Relaxed structures: AlSc on amorphous ZrO2

The learned potential PET-MAD made the oxide and the electrode by melting and quenching. DFT then relaxed the atoms toward forces of 0.1 eV/Å.

A periodic stack of oxide and electrode (Al29O84Sc29Zr42), relaxed in r2SCAN:
184
Lattice="10.5 0 0 0 10.5 0 0 0 25.7756" pbc="T T T"
Zr 2.402 2.866 0.323
Zr 0.192 6.311 0.482
O 7.349 7.99 0.787
Zr 8.617 9.659 0.777
Zr 9.246 2.625 0.926
Zr 5.927 1.355 1.05
O 10.396 4.382 1.12
O 2.525 0.712 1.19
O 4.171 8.537 1.23
O 4.325 2.969 1.291
O 7.092 3.057 1.393
O 9.897 8.044 1.433
O 9.928 0.671 1.454
Zr 5.726 4.688 1.618
O 4.037 5.927 1.565
O 6.821 10.156 1.813
O 1.725 2.868 2.276
Zr 6.021 8.272 2.302
O 1.284 6.2 2.36
O 1.739 9.008 2.458
O 6.717 6.244 2.606
Zr 1.092 0.395 2.68
Zr 2.99 7.382 2.662
O 5.096 1.258 2.989
O 9.484 2.878 3.026
Zr 0.491 4.357 3.263
Zr 3.525 2.717 3.387
O 9.58 5.914 3.446
Zr 0.08 7.804 3.438
O 5.108 4.112 3.623
O 4.544 7.779 3.799
O 10.162 9.835 3.805
O 7.799 0.94 4.145
O 7.013 8.517 4.12
O 2.197 1.186 4.214
O 2.359 4.266 4.327
Zr 7.817 6.418 4.366
O 1.74 7.482 4.595
Zr 5.901 0.986 4.872
O 7.694 4.492 4.886
Zr 8.708 2.668 4.958
O 9.284 7.798 5.107
O 0.012 3.733 5.249
Zr 8.654 9.804 5.263
O 4.371 10.114 5.282
O 4.257 2.325 5.362
Zr 5.618 4.246 5.556
O 6.093 6.32 5.608
Zr 5.362 8.279 5.77
O 6.749 2.52 5.942
Zr 2.939 0.752 6.119
O 9.471 1.102 6.092
O 6.726 10.023 6.196
Zr 1.765 4.205 6.337
O 1.441 9.961 6.476
O 3.9 4.788 6.625
Zr 1.563 7.856 6.615
O 3.573 7.892 6.779
O 0.874 5.91 6.968
O 1.831 2.239 7.193
Sc 0.141 0.642 7.6
Al 9.258 8.558 8.101
Sc 6.754 10.151 8.241
Al 4.064 5.097 8.402
Al 6.82 7.257 8.611
Sc 10.422 5.749 8.84
Sc 4.111 8.241 8.758
Sc 2.232 2.861 9.212
Al 7.57 4.748 9.573
Al 5.17 3.276 9.904
Sc 1.029 8.864 9.937
Al 9.116 10.409 10.042
Al 2.458 6.253 10.147
Sc 4.153 0.566 10.235
Sc 9.691 2.73 10.281
Al 8.631 7.681 10.612
Al 7.083 1.422 10.696
Sc 5.302 6.163 11.071
Sc 6.32 9.145 11.215
Al 3.385 8.483 11.49
Al 1.137 0.848 11.613
Al 1.01 4.467 11.558
Al 9.013 5.096 11.757
Al 0.268 7.154 12.08
Sc 3.51 3.447 12.304
Sc 6.594 3.738 12.421
Sc 9.181 9.804 12.826
Al 2.703 6.322 13.04
Al 3.73 0.509 13.062
Al 6.401 0.813 13.2
Sc 9.011 2.41 13.461
Sc 7.625 6.949 13.532
Sc 1.688 9.021 13.841
Sc 4.854 8.444 13.87
Al 5.011 5.357 14.185
Sc 0.055 5.385 14.28
Sc 1.487 1.891 14.358
Sc 4.907 2.544 15.014
Al 9.728 8.093 15.148
Al 7.487 4.503 15.171
Al 2.607 4.335 15.431
Al 9.812 0.547 15.618
Sc 7.163 9.757 15.614
Al 3.69 0.087 15.663
Al 3.206 7 15.733
Al 7.63 2.115 16.036
Al 5.889 7.13 16.283
Sc 10.226 3.487 16.664
Al 1.41 9.766 16.757
Sc 0.82 6.788 17.234
Sc 8.365 6.146 17.339
Sc 5.024 4.517 17.351
Sc 2.346 2.086 17.461
Al 9.452 8.993 17.505
Sc 3.908 8.886 17.926
Sc 5.737 1.326 17.979
Al 7.009 8.693 18.126
O 0.805 3.296 18.413
O 5.658 3.213 18.863
Sc 9.238 0.865 19.108
O 4.236 5.257 19.144
O 7.95 5.185 19.227
O 4.772 10.398 19.196
O 0.944 6.72 19.262
O 2.929 2.105 19.494
O 7.238 1.38 19.573
Zr 6.089 6.43 19.612
Zr 10.221 4.944 19.655
O 6.597 8.454 19.872
O 2.555 8.75 19.933
Zr 0.352 8.905 19.916
O 0.744 0.494 20.044
O 9.454 2.821 20.108
Zr 2.867 6.593 20.091
Zr 7.449 3.399 20.22
Zr 3.083 0.179 20.382
Zr 4.207 3.544 20.451
Zr 1.043 2.578 20.576
O 8.729 9.969 20.584
O 2.268 4.5 20.732
Zr 6.397 10.362 20.675
O 4.675 7.144 20.958
O 5.075 1.706 21.139
O 5.93 4.63 21.097
O 9.706 5.458 21.503
O 2.144 6.823 22.007
O 4.557 9.909 21.956
O 2.415 1.157 22.075
O 0.056 8.557 22.065
O 7.819 3.317 22.315
Zr 8.798 9.472 22.534
O 7.029 0.399 22.573
O 3.971 3.445 22.599
O 0.728 3.216 22.655
Zr 4.98 7.998 22.738
O 7.081 8.287 22.676
Zr 2.302 4.957 22.995
Zr 4.462 1.377 23.126
O 9.595 0.781 23.176
O 4.323 5.894 23.243
O 7.399 5.709 23.273
Zr 5.817 4.46 23.356
Zr 9.302 4.858 23.365
Zr 1.393 7.849 23.62
Zr 1.013 1.305 23.696
Zr 7.877 1.842 23.742
O 0.586 5.83 23.995
O 3.381 8.386 23.988
O 5.902 2.501 24.104
O 1.4 9.889 24.445
O 2.947 1.683 24.509
Zr 7.488 7.335 24.623
O 8.821 8.986 24.629
O 8.827 3.358 24.745
O 5.542 7.599 24.712
O 2.75 4.567 25.081
O 8.976 6.097 25.188
Zr 3.806 6.485 25.236
O 4.901 0.284 25.28
O 0.569 2.221 25.433
O 5.698 5.052 25.396
O 7.855 1.038 25.694
Zr 3.161 9.812 25.692
O 1.892 7.389 25.772

A periodic stack of oxide and electrode (Al29O84Sc29Zr42), relaxed in r2SCAN:
184
Lattice="10.5 0 0 0 10.5 0 0 0 25.5035" pbc="T T T"
O 5.495 10.072 0.104
Zr 6.794 1.262 0.243
O 2.969 8.975 0.193
Zr 2.035 3.319 0.346
O 7.915 9.902 0.318
O 3.018 1.43 0.551
Zr 9.467 8.776 0.842
Zr 9.236 3.26 0.961
O 0.444 4.769 1.04
O 3.119 6.593 0.981
O 7.131 3.503 1.104
O 0.513 7.264 1.101
O 0.532 2.224 1.397
O 3.424 3.653 1.835
O 5.796 5.525 1.752
O 0.485 9.82 1.792
Zr 2.143 8.448 1.933
O 5.798 1.482 2.107
O 8.643 1.514 2.118
O 8.825 7.553 2.444
Zr 3.819 1.585 2.525
O 8.834 4.748 2.452
Zr 3.887 5.554 2.549
Zr 10.422 6.022 2.733
O 3.374 10.047 2.704
Zr 0.086 0.967 3.039
Zr 6.9 4.596 3.188
O 1.886 5.291 3.409
O 3.297 7.508 3.464
O 6.465 9.86 3.532
Zr 7.405 1.125 3.692
O 2.099 2.151 3.792
O 5.816 7.504 3.835
O 0.724 7.785 3.838
Zr 7.699 8.255 3.887
O 9.061 10.069 3.942
O 5.021 5.05 4.2
Zr 4.597 9.132 4.155
O 6.695 2.954 4.317
O 9.733 2.315 4.468
O 4.545 1.085 4.624
O 7.666 5.984 4.632
O 1.045 0.047 4.681
O 10.307 5.352 4.738
Zr 0.983 3.594 4.811
Zr 2.02 6.656 5.071
Zr 10.409 9.209 5.585
O 3.235 9.357 5.639
Zr 2.679 0.89 5.72
Zr 5.876 6.365 5.737
O 8.555 8.174 5.736
O 7.338 1.031 5.817
O 2.078 4.822 5.975
O 5.843 8.574 6.122
Zr 5.584 2.391 6.16
O 3.805 6.737 6.185
Zr 9.107 6.122 6.285
O 0.942 2.311 6.429
O 0.58 7.36 6.498
Zr 9.178 2.124 6.651
O 3.594 2.689 6.658
O 8.822 4.171 6.808
O 5.722 4.44 6.779
O 9.495 10.457 6.89
Sc 7.349 9.756 6.998
Sc 3.666 4.8 7.228
Sc 4.144 8.558 7.348
Sc 1.978 2.328 8.216
Sc 7.264 4.604 8.238
Sc 1.15 7.42 8.543
Al 4.588 0.578 8.731
Al 2.005 10.101 8.767
Al 7.247 1.714 8.866
Sc 9.643 0.078 9.025
Al 8.608 7.653 9.128
Al 9.975 3.056 9.535
Al 2.049 4.715 9.507
Al 4.371 6.588 9.576
Sc 6.433 9.172 10.12
Al 3.518 8.924 10.563
Sc 9.94 5.754 10.659
Al 6.769 6.083 10.773
Al 5.78 1.434 10.931
Sc 4.581 4.109 11.06
Sc 0.491 8.973 11.247
Al 2.2 6.555 11.252
Sc 7.962 3.303 11.434
Sc 2.977 1.314 11.514
Al 10.393 1.44 11.695
Al 8.247 0.148 11.881
Sc 1.073 3.947 12.172
Sc 8.242 7.842 12.562
Sc 4.627 7.016 12.745
Sc 5.66 9.93 13.045
Al 2.465 9.555 13.212
Al 6.643 5.067 13.344
Al 5.77 2.472 13.376
Al 9.387 5.187 13.555
Sc 1.167 6.976 13.801
Al 1.318 1.787 13.95
Al 10.114 9.674 14.089
Sc 8.656 2.278 14.215
Sc 3.362 3.966 14.209
Al 3.882 0.963 14.683
Al 3.966 8.634 15.06
Sc 6.788 7.982 15.343
Al 6.514 0.841 15.629
Al 5.395 5.579 15.617
Al 9.542 7.128 15.651
Al 8.014 4.851 15.876
Al 2.861 6.165 15.883
Al 10.448 1.159 16.085
Sc 0.509 4.301 16.236
Al 2.439 1.877 16.599
Sc 1.599 8.776 16.846
Sc 8.762 9.637 16.912
Sc 4.974 3.247 17.211
Al 4.739 7.662 17.319
Sc 4.44 10.496 17.466
Sc 8.135 2.51 17.553
Sc 8.066 6.682 18.176
O 0.888 4.423 18.277
O 6.427 2.843 18.681
Zr 2.608 5.614 18.716
O 1.593 7.665 18.686
O 3.83 3.958 18.826
O 8.526 8.781 18.752
Sc 0.388 1.338 18.914
O 9.214 2.775 19.303
Zr 6.524 9.001 19.311
O 4.403 0.177 19.594
Zr 10.448 8.579 19.573
O 9.563 6.486 19.7
Zr 3.298 8.689 19.664
Zr 3.803 2.235 19.961
Zr 10.328 4.544 20.005
O 3.842 6.691 19.986
O 6.922 6.966 19.963
O 1.944 1.605 20.169
O 10.194 0.165 20.374
Zr 7.184 3.158 20.544
O 7.17 10.464 20.6
O 1.545 5.553 20.664
O 5.098 8.673 20.938
O 1.621 8.984 20.964
O 5.511 2.042 21.303
O 5.887 4.569 21.288
O 8.569 4.556 21.367
Zr 5.245 6.489 21.438
O 3.31 3.541 21.613
Zr 8.411 6.657 21.594
O 9.334 8.498 21.551
O 0.427 3.55 21.715
Zr 5.495 10.442 21.895
Zr 8.873 0.085 21.992
Zr 1.437 0.476 21.958
O 8.085 2.081 22.03
O 3.597 0.799 22.508
Zr 1.975 4.735 22.555
O 6.847 7.165 22.716
O 3.877 6.066 22.838
O 10.017 6.277 22.817
Zr 0.645 8.256 22.792
O 10.368 1.316 22.96
Zr 4.847 3.263 23.023
Zr 9.431 3.16 23.134
O 7.16 10.022 23.135
O 4.691 8.94 23.543
O 1.975 9.694 23.515
O 1.704 6.604 23.946
O 6.127 4.405 23.984
O 5.419 1.65 24.215
O 3.208 3.696 24.215
O 0.703 4.017 24.198
O 10.129 8.411 24.493
Zr 3.695 0.079 24.56
Zr 3.606 7.305 24.587
Zr 6.633 8.629 24.572
O 8.824 4.63 24.793
O 8.558 2.085 24.876
Zr 10.335 6.085 24.877
O 5.516 6.969 25.122
O 8.172 7.113 25.378
Zr 6.883 5.377 25.457

A periodic stack of oxide and electrode (Al29O84Sc29Zr42), relaxed in r2SCAN:
184
Lattice="10.5 0 0 0 10.5 0 0 0 25.6172" pbc="T T T"
O 2.348 2.304 0.041
Zr 7.012 2.275 0.144
O 5.132 5.39 0.104
Zr 3.597 4.126 0.191
O 8.821 3.358 0.517
O 0.673 8.249 0.466
O 0.163 0.747 0.815
O 2.265 5.584 0.8
O 5.324 0.314 1.001
O 7.481 5.859 1.116
O 7.859 0.691 1.168
O 2.809 0.081 1.443
O 10.167 5.915 1.374
Zr 5.468 6.975 1.432
Zr 8.872 7.598 1.383
O 6.917 8.487 1.726
O 6.562 3.321 1.821
O 0.784 3.446 1.75
O 4.094 8.352 1.831
Zr 2.094 1.956 2.211
O 3.678 3.463 2.179
Zr 1.36 9.186 2.155
Zr 8.314 4.442 2.429
O 9.781 9.075 2.479
Zr 9.239 0.589 2.587
Zr 1.278 5.312 2.639
Zr 4.566 10.104 2.783
O 1.326 7.359 3.091
O 0.882 0.525 3.219
O 5.195 6.049 3.183
O 9.089 2.47 3.339
O 8.355 6.645 3.257
Zr 5.364 3.052 3.469
O 3.574 1.281 3.619
O 6.092 1.162 3.717
O 10.056 4.835 3.83
O 2.659 9.347 4.017
O 7.063 4.207 4.13
O 1.592 2.848 4.285
O 5.568 9.104 4.391
O 2.127 5.551 4.626
O 8.626 10.382 4.554
Zr 5.421 7.027 4.885
Zr 9.071 6.353 5.023
Zr 2.061 0.692 5.065
Zr 10.111 3.062 5.057
Zr 1.866 7.707 5.075
O 4.769 3.761 5.31
Zr 6.757 10.48 5.251
O 10.264 7.897 5.497
O 0.128 1.153 5.665
Zr 2.694 3.972 5.906
O 7.321 6.832 5.93
O 3.676 7.36 5.869
O 8.789 4.515 6.109
Zr 6.49 4.665 6.215
O 3.042 1.875 6.38
O 1.511 9.592 6.416
Zr 9.831 9.89 6.355
O 0.76 3.892 6.59
O 6.182 1.205 6.75
O 7.762 9.508 6.914
Sc 4.415 1.349 7.75
O 3.324 4.762 7.66
Sc 4.003 6.672 7.752
Sc 9.826 4.511 7.868
Sc 7.206 7.718 7.933
Sc 7.455 0.652 8.28
Sc 1.881 9.648 8.472
Al 10.172 1.465 8.822
Al 4.661 9.12 8.925
Al 0.61 6.983 9.035
Al 6.552 5.114 9.242
Sc 3.584 4.368 9.636
Al 9.691 9.333 9.614
Al 2.467 1.767 9.767
Al 8.386 3.177 9.949
Al 5.829 2.389 10.079
Al 0.652 3.604 10.273
Al 2.776 7.441 10.392
Sc 8.903 6.053 10.59
Al 6.137 10.136 10.629
Sc 5.554 7.13 11.136
Al 0.665 0.656 11.219
Al 8.046 8.567 11.551
Sc 3.387 10.133 11.574
Sc 8.297 1.006 11.714
Sc 0.408 8.543 12.137
Sc 6.767 4.256 12.307
Sc 1.109 5.667 12.308
Al 9.598 3.518 12.373
Al 3.915 5.13 12.445
Al 5.505 1.63 12.58
Sc 2.267 2.676 12.671
Al 3.141 7.751 13.127
Sc 5.842 9.408 13.504
Sc 8.395 6.818 13.779
Al 10.326 1.335 13.945
Al 8.766 9.71 14.021
Al 4.938 3.524 14.311
Sc 5.158 6.521 14.704
Sc 1.928 9.899 14.729
Al 2.574 4.929 14.785
Al 4.244 1.045 14.853
Sc 7.459 1.858 14.882
Sc 10.004 4.281 14.949
Al 0.688 7.151 14.976
Al 1.965 2.36 15.517
Al 7.053 4.723 15.63
Al 7.147 8.491 16.067
Al 4.447 9.04 16.066
Sc 9.888 9.404 16.694
Al 10.213 1.912 16.81
Al 8.998 6.555 16.787
Sc 4.401 3.435 17.061
Sc 1.255 4.608 17.261
Sc 2.243 7.975 17.602
Sc 2.55 0.892 17.941
Sc 8.541 3.896 17.913
Sc 5.953 6.274 18.089
O 4.403 1.765 18.285
O 1.7 6.189 18.504
Sc 8.372 0.885 18.832
O 4.953 4.397 18.808
O 2.522 9.516 18.926
Zr 7.907 8.412 18.999
O 7.346 2.673 19.066
Zr 4.866 9.3 19.084
O 6.771 10.191 19.185
O 4.315 7.131 19.286
O 9.483 4.578 19.634
Zr 3.297 5.318 19.623
O 1.565 1.397 19.717
Zr 5.511 2.36 19.912
O 7.038 6.259 19.914
Zr 0.074 6.527 19.899
Zr 0.529 9.682 19.935
Zr 0.144 2.924 20.415
O 9.56 0.948 20.543
O 9.367 8.27 20.53
O 4.439 0.36 20.58
O 1.407 4.815 20.658
O 1.393 7.764 20.884
O 3.923 2.987 21.122
Zr 7.991 4.834 21.212
Zr 5.506 7.14 21.255
O 6.225 3.897 21.424
Zr 2.688 1.301 21.465
O 3.81 5.753 21.545
O 6.531 1.403 21.722
O 9.069 3.145 21.806
O 9.579 6.097 21.78
O 1.521 10.172 21.777
O 1.388 2.723 22.104
O 4.126 8.479 22.13
O 6.906 8.687 22.168
Zr 5.482 10.118 22.322
Zr 8.56 1.228 22.498
Zr 2.197 4.718 22.582
O 7.107 6.213 22.623
Zr 8.811 7.804 22.645
Zr 2.16 8.403 22.646
O 9.256 9.878 22.834
Zr 5.277 2.949 23.006
O 4.034 1.202 23.098
O 2.151 6.5 23.604
O 0.225 8.07 23.582
O 3.715 4.053 23.701
O 9.948 1.497 24.035
O 6.912 3.717 24.104
O 7.147 0.812 24.159
O 0.792 4.399 24.307
O 5.03 9.737 24.324
O 2.081 9.929 24.337
O 9.015 6.477 24.596
Zr 10.472 9.967 24.635
Zr 7.076 5.735 24.677
Zr 0.605 6.42 25.01
O 6.327 7.583 25.043
Zr 3.717 0.562 25.161
O 4.972 2.423 25.191
Zr 0.16 2.799 25.428
O 8.732 9.033 25.368
Zr 6.745 9.599 25.539

A periodic stack of oxide and electrode (Al29O84Sc29Zr42), relaxed in r2SCAN:
184
Lattice="10.5 0 0 0 10.5 0 0 0 25.8102" pbc="T T T"
O 6.039 4.024 0.142
Zr 7.22 8.848 0.073
O 8.178 0.148 0.18
Zr 6.785 1.948 0.219
O 8.654 3.314 0.223
Zr 7.835 5.439 0.185
Zr 3.994 10.231 0.439
Zr 4.442 5.51 0.481
O 2.585 6.303 0.738
O 10.428 1.472 0.916
O 8.277 7.428 1.22
O 2.654 1.109 1.32
O 0.552 3.914 1.354
O 0.003 9.269 1.356
O 5.172 1.329 1.571
O 3.484 4.052 1.556
O 5.79 9.231 1.66
O 0.286 6.674 1.831
O 3.134 9.082 1.882
O 7.577 1.881 2.149
O 5.295 6.38 2.138
Zr 9.281 3.062 2.246
O 7.949 4.798 2.17
Zr 1.776 5.299 2.296
Zr 1.033 0.338 2.404
Zr 3.692 2.376 2.754
Zr 9.483 7.995 2.84
Zr 6.531 0.288 3.08
Zr 4.295 8.061 3.132
O 8.278 9.655 3.318
O 10.152 1.54 3.455
Zr 6.546 5.396 3.508
O 2.924 6.503 3.603
O 2.177 1.442 3.848
O 5.158 3.843 3.822
O 10.165 4.196 3.844
O 2.438 3.966 3.939
O 0.354 9.481 3.959
O 4.905 1.283 4.181
O 7.877 6.939 4.152
O 5.683 9.236 4.346
O 10.483 6.937 4.443
O 3.099 9.014 4.615
O 7.507 1.246 4.741
Zr 0.874 2.86 4.877
O 5.318 6.572 4.865
Zr 9.274 0.109 4.982
O 7.544 4.28 4.968
Zr 3.639 5.155 5.175
Zr 9.248 5.574 5.338
Zr 6.169 2.695 5.395
Zr 1.362 8.185 5.399
Zr 6.628 7.886 5.806
Zr 4.185 10.345 5.752
O 10.181 1.589 6.003
O 5 4.137 6.388
O 10.358 4.23 6.418
O 2.655 6.634 6.365
O 7.956 9.49 6.431
O 5.531 1.138 6.674
O 8.091 6.7 6.834
O 5.071 8.818 6.821
Sc 1.327 5.367 7.406
Sc 9.41 8.402 7.481
Sc 9.868 2.621 7.685
Al 1.538 10.066 7.755
Sc 6.884 0.261 7.885
Sc 3.594 7.786 7.92
Al 5.046 4.396 8.164
Sc 2.338 2.399 8.63
Al 7.338 3.05 8.842
Sc 8.098 5.81 8.762
Al 4.97 2.124 9.81
Al 0.252 4.345 9.872
Al 5.607 6.862 9.904
Sc 0.478 7.307 9.86
Sc 10.436 0.354 10.037
Sc 3.113 5.111 10.032
Al 5.349 9.723 10.121
Sc 8.153 8.7 10.507
Al 2.885 0.467 10.813
Sc 7.36 1.269 11.106
Al 6.229 4.224 11.051
Sc 3.227 8.14 11.338
Al 1.197 2.621 11.595
Al 0.471 9.015 12.106
Al 4.369 5.821 12.302
Sc 3.961 2.88 12.409
Sc 9.001 4.145 12.371
Al 6.392 7.596 12.429
Sc 1.508 5.574 12.545
Al 9.273 7.094 12.7
Al 9.69 1.259 12.945
Sc 4.973 10.296 13.035
Al 7.785 9.872 13.344
Sc 1.876 0.384 13.708
Al 6.428 5.089 13.759
Sc 6.962 2.23 14.072
Al 1.934 8.044 14.227
Sc 1.197 3.295 14.496
Al 3.712 4.705 14.626
Sc 4.703 7.485 14.666
Al 9.997 9.128 14.693
Al 10.402 6.024 15.019
Al 4.145 1.877 15.073
Sc 7.68 7.296 15.142
Al 8.5 4.181 15.73
Al 6.385 10.267 15.653
Sc 9.454 1.221 16.012
Al 3.61 9.768 15.983
Al 5.707 5.404 16.381
Al 1.945 1.341 16.464
Sc 2.402 6.364 16.628
Al 3.583 3.686 17.087
Sc 0.821 9.315 17.201
Al 8.415 9.143 17.253
Sc 0.646 3.694 17.397
Sc 5.684 8.543 17.768
Sc 9.54 6.391 17.931
Sc 4.972 1.312 18.001
O 6.756 2.055 19.026
O 0.858 9.771 19.2
O 5.569 10.116 19.246
O 1.23 3.195 19.307
O 7.924 5.633 19.277
O 5.662 7.304 19.323
O 3.268 1.206 19.463
Zr 7.657 0.214 19.643
Zr 0.879 1.198 19.882
Zr 7.01 3.869 19.867
O 10.341 6.705 19.871
O 3.17 8.097 19.9
O 5.063 4.455 20.002
Zr 3.333 3.157 20.345
Zr 0.37 4.772 20.333
Zr 7.438 7.237 20.358
Zr 1.176 8.221 20.369
O 9.45 1.168 20.545
Zr 4.278 6.397 20.475
Zr 3.973 10.092 20.614
O 2.484 5.195 20.684
O 8.254 9.052 20.801
O 9.109 3.934 21.082
O 1.751 2.287 21.548
O 2.172 9.878 21.577
O 7.005 0.634 21.693
O 5.924 6.52 21.715
O 4.281 1.297 21.849
O 6.782 3.385 21.814
O 8.467 6.85 22.162
Zr 8.507 1.978 22.297
O 0.546 5.348 22.344
O 0.385 8.363 22.28
O 4.816 9.226 22.291
O 3.828 3.813 22.37
O 3.452 7.076 22.36
Zr 8.975 8.81 22.752
Zr 9.128 5.139 23.014
Zr 2.449 5.353 23.048
Zr 5.612 0.453 23.248
O 9.299 0.269 23.325
Zr 2.739 2.003 23.395
Zr 2.491 8.803 23.432
Zr 5.683 3.811 23.531
O 9.595 3.184 23.559
Zr 5.387 7.422 23.57
O 6.951 8.832 23.745
O 7.069 2.025 23.945
O 7.345 5.01 23.977
O 3.368 0.153 24.153
O 4.459 5.486 24.2
O 1.711 6.901 24.195
O 4.64 2.285 24.344
O 0.99 1.427 24.412
O 1.983 3.804 24.358
O 4.087 8.351 24.81
O 9.352 8.477 24.814
O 9.72 5.695 25.014
O 1.327 9.256 25.041
O 5.815 0.072 25.281
Zr 0.247 3.121 25.275
Zr 10.141 10.486 25.266
O 6.299 6.877 25.452
Zr 0.513 7.407 25.732

A periodic stack of oxide and electrode (Al29O84Sc29Zr42), relaxed in r2SCAN:
184
Lattice="10.5 0 0 0 10.5 0 0 0 25.4523" pbc="T T T"
Zr 1.95 3.037 0.093
Zr 1.913 8.467 0.096
Zr 9.594 0.686 0.247
O 0.33 9.621 0.296
Zr 7.433 3.402 0.466
Zr 9.606 6.158 0.555
O 3.039 4.665 0.655
O 3.412 1.889 0.967
O 5.696 10.296 0.956
O 0.562 4.411 1.084
O 0.828 7.028 1.053
O 0.728 1.762 1.233
O 3.488 7.164 1.154
O 2.991 9.766 1.173
O 6.203 7.741 1.314
O 8.415 9.942 1.6
O 6.108 2.456 1.735
O 8.467 4.797 1.669
O 5.667 5.046 1.691
O 8.602 2.002 1.779
O 8.889 7.286 2.12
Zr 2.006 5.709 2.166
Zr 4.559 8.726 2.181
Zr 6.991 0.677 2.451
Zr 2.294 0.834 2.561
Zr 10.058 3.324 2.649
Zr 7.058 6.479 2.731
Zr 5.293 3.658 3.224
Zr 9.27 8.935 3.328
O 3.343 4.568 3.375
O 3.829 1.971 3.525
O 0.304 5.1 3.501
O 0.624 10.24 3.497
O 1.225 2.473 3.619
O 3.337 9.733 3.63
O 5.88 9.811 3.553
O 2.28 7.115 3.709
O 5.102 7.269 3.706
O 6.772 4.916 4.077
O 8.435 0.115 4.192
O 6.229 1.924 4.168
O 7.683 7.864 4.202
O 9.24 2.651 4.473
O 10.473 7.957 4.708
Zr 4.593 0.485 4.9
Zr 3.688 6.104 4.913
Zr 2.777 3.07 5.049
Zr 1.92 8.857 4.999
Zr 0.214 1.208 5.103
Zr 0.146 6.052 5.357
Zr 6.126 8.518 5.438
Zr 7.692 1.625 5.538
O 4.673 4.194 5.524
O 1.961 4.899 5.746
O 6.319 0.101 6.24
Zr 6.745 5.291 6.196
O 8.856 5.583 6.178
O 5.131 6.772 6.22
O 3.69 9.51 6.242
O 0.797 10.132 6.324
O 4.006 1.852 6.361
O 1.309 2.413 6.428
O 7.123 3.222 6.747
O 9.195 1.093 6.834
Sc 2.519 0.603 7.205
Sc 5.092 3.07 7.6
Sc 3.889 7.888 7.557
Sc 1.484 4.194 7.691
Sc 9.939 9.914 7.944
Al 1.115 7.258 8.046
Sc 9.082 5.977 8.239
Sc 8.665 2.604 8.297
Al 6.745 7.606 8.258
Sc 6.342 10.415 8.431
Al 0.914 1.365 9.485
Al 3.913 0.964 9.876
Al 3.301 3.687 9.863
Al 2.897 6.481 10.003
Sc 1.962 9.351 9.954
Al 4.812 8.575 10.127
Al 6.343 2.339 10.187
Al 0.309 3.763 10.214
Sc 5.745 5.497 10.395
Al 7.953 8.496 10.414
Al 8.255 4.205 10.624
Sc 0.073 6.777 10.832
Sc 8.981 0.966 11.013
Sc 5.817 0.194 12.145
Al 4.388 2.871 12.113
Sc 1.841 1.443 12.219
Al 5.915 7.805 12.275
Al 0.291 9.41 12.271
Sc 2.148 4.746 12.466
Al 9.935 3.521 12.695
Sc 2.946 7.913 12.67
Sc 8.051 6.085 12.842
Sc 6.932 3.346 13.235
Al 8.242 9.079 13.152
Al 4.948 5.636 13.454
Al 0.178 7.064 13.634
Sc 8.951 1.22 14.059
Al 3.643 10.389 14.068
Al 1.125 2.552 14.799
Al 3.781 3.32 14.826
Al 5.774 1.291 15.036
Al 2.145 6.091 14.959
Sc 5.919 8.564 14.999
Sc 0.682 9.718 15.095
Sc 9.762 4.726 15.432
Al 8.695 7.434 15.379
Al 6.841 5.437 15.609
Al 3.225 8.539 15.875
Al 8.235 10.001 16.167
Al 7.643 2.825 16.316
Al 4.351 6.058 16.288
Sc 2.898 0.981 16.688
Sc 10.091 1.641 17.048
Sc 1.912 4.12 17.148
Sc 1.139 7.194 17.433
Sc 5.912 0.116 17.676
Sc 5.097 3.367 17.728
Sc 8.222 7.916 18.119
O 2.991 0.494 18.68
O 10.069 7.251 18.774
O 5.991 1.726 18.916
O 2.672 7.51 18.921
O 10.088 1.822 19.063
O 1.478 3.958 19.266
O 4.866 4.856 19.253
O 6.813 7.107 19.335
Zr 1.65 1.904 19.5
Zr 8.051 2.343 19.507
O 5.27 9.751 19.483
O 8.516 4.354 19.578
Zr 2.971 5.605 19.641
Zr 10.356 5.249 19.744
Zr 3.222 9.249 19.736
Zr 6.667 5.149 20.035
O 8.437 9.108 20.063
O 3.496 2.472 20.474
O 1.26 9.721 20.477
Zr 10.209 8.279 20.602
Zr 5.107 1.224 20.753
Zr 6.486 8.563 20.754
O 1.124 6.7 20.926
O 6.474 3.083 20.961
O 4.474 7.873 21.158
O 9.027 6.66 21.314
O 6.666 0.08 21.492
O 8.827 1.689 21.57
O 0.09 4.386 21.586
O 3.51 10.285 21.579
O 1.273 1.945 21.668
O 2.875 4.929 21.655
O 6.364 5.662 21.98
Zr 3.001 3.035 22.406
O 10.137 9.247 22.411
Zr 1.346 0.07 22.481
Zr 8.445 10.404 22.532
O 4.823 2.025 22.668
O 7.275 8.383 22.695
O 8.234 4.147 22.848
Zr 1.284 5.738 22.756
Zr 9.867 2.948 22.867
Zr 6.172 3.706 22.955
Zr 3.988 8.407 23.037
Zr 8.108 6.289 23.062
O 10.309 0.942 23.646
O 1.363 3.808 23.702
O 4.324 4.28 23.826
O 2.343 9.431 23.775
O 2.555 6.986 23.852
O 2.713 1.642 24.022
O 10.08 5.944 23.966
O 5.094 9.875 23.973
O 5.247 7.366 24.286
O 7.982 10.391 24.474
O 6.325 2.281 24.578
O 6.706 4.969 24.706
Zr 4.639 1.151 24.846
O 9.127 2.763 24.899
O 8.18 7.298 24.925
Zr 6.72 8.788 25.019
Zr 4.713 5.664 25.354
